Relaxed structures from a DFT study of the aqueous cleavage of the Ge-Si bond of Ge(SiH3)(OH)2-SiH3 (a cluster model of SiGe) by OH⁻; 3 further explicit waters

They can include metastable forms and fragments. Learned potentials proposed many of the starting structures.

The reactants' complex (1 Ge, 15 H, 6 O and 2 Si atoms, charge -1, singlet), relaxed in B3LYP-D4 in a continuum of water:
24
pbc="F F F"
O -0.369 0.948 0.974
Ge -0.533 -0.688 0.338
O 0.442 -0.809 -1.237
Si -2.777 -1.118 -0.421
Si 0.464 -2.274 1.858
O -0.373 1.322 -2.816
O 2.114 1.599 1.253
O -1.274 2.79 -0.603
O 3.073 -0.251 -0.489
H -0.952 2.062 0.041
H 1.4 -0.671 -1.043
H -3.218 -0.044 -1.349
H -3.704 -1.148 0.741
H -2.864 -2.425 -1.125
H 0.455 -3.647 1.284
H -0.285 -2.3 3.143
H 1.872 -1.888 2.141
H -0.048 0.535 -2.318
H 1.119 1.37 1.154
H 2.209 2.492 0.89
H -2.24 2.785 -0.528
H -0.733 1.9 -2.105
H 3.429 -0.978 0.044
H 2.793 0.438 0.172

The products' complex (1 Ge, 15 H, 6 O and 2 Si atoms, charge -1, singlet), relaxed in B3LYP-D4 in a continuum of water:
24
pbc="F F F"
O -1.919 -0.191 -2.626
Ge -1.046 0.395 -1.119
O -1.358 -0.829 0.073
Si -1.707 2.633 -0.573
Si 2.146 0.481 1.681
O 0.705 0.489 -1.597
O 0.003 -3.018 0.015
O 1.898 -2.033 -1.65
O -1.998 0.132 2.432
H -1.748 0.392 -3.384
H 1.266 -2.461 -1.012
H -1.492 3.524 -1.742
H -3.147 2.642 -0.21
H -0.907 3.128 0.575
H 1.843 -0.942 1.408
H 3.057 1.013 0.639
H 0.892 1.271 1.707
H 2.813 0.589 3.004
H 0.352 -3.14 0.91
H -0.541 -2.151 0.056
H 2.742 -1.993 -1.177
H 1.138 -0.398 -1.626
H -1.257 0.7 2.688
H -1.736 -0.233 1.527

An intermediate (1 Ge, 15 H, 6 O and 2 Si atoms, charge -1, singlet), relaxed in B3LYP-D4 in a continuum of water:
24
pbc="F F F"
O -0.696 -1.808 -0.823
Ge -0.003 -0.6 0.691
O -1.496 0.424 0.241
Si 2.082 -0.328 -0.472
Si -0.464 -2.326 2.293
O 0.479 0.834 1.965
O -0.826 -0.283 -3.066
O -0.756 2.264 -1.575
O 1.054 3.064 0.524
H -0.124 -2.581 -0.938
H -2.072 -0.13 -0.309
H 1.917 0.557 -1.654
H 2.536 -1.658 -0.961
H 3.156 0.237 0.387
H -0.022 -1.99 3.673
H 0.21 -3.589 1.885
H -1.93 -2.584 2.326
H -0.253 1.024 2.571
H -0.777 0.621 -2.702
H -0.77 -0.87 -2.262
H -1.486 2.875 -1.753
H -1.097 1.644 -0.873
H 0.844 2.277 1.095
H 0.492 2.928 -0.264

An intermediate (1 Ge, 15 H, 6 O and 2 Si atoms, charge -1, singlet), relaxed in B3LYP-D4 in a continuum of water:
24
pbc="F F F"
O -1.723 0.687 1.026
Ge -0.85 0.253 -0.472
O -1.614 -1.342 -0.914
Si -1.09 1.946 -2.143
Si 2.769 2.073 -1.486
O 0.85 -0.182 -0.06
O -1.94 -3.151 1.126
O -1.24 -1.188 2.959
O 1.469 -0.824 2.503
H -1.578 0.028 1.757
H -1.219 -1.729 -1.712
H -0.42 1.474 -3.374
H -0.483 3.201 -1.646
H -2.542 2.133 -2.388
H 4.286 1.904 -1.525
H 2.753 3.493 -0.925
H 2.58 2.453 -2.953
H 1.49 0.49 -0.486
H -1.267 -3.842 1.032
H -1.805 -2.555 0.349
H -1.474 -1.965 2.399
H -0.257 -1.131 2.904
H 1.299 -0.595 1.553
H 2.005 -1.631 2.476
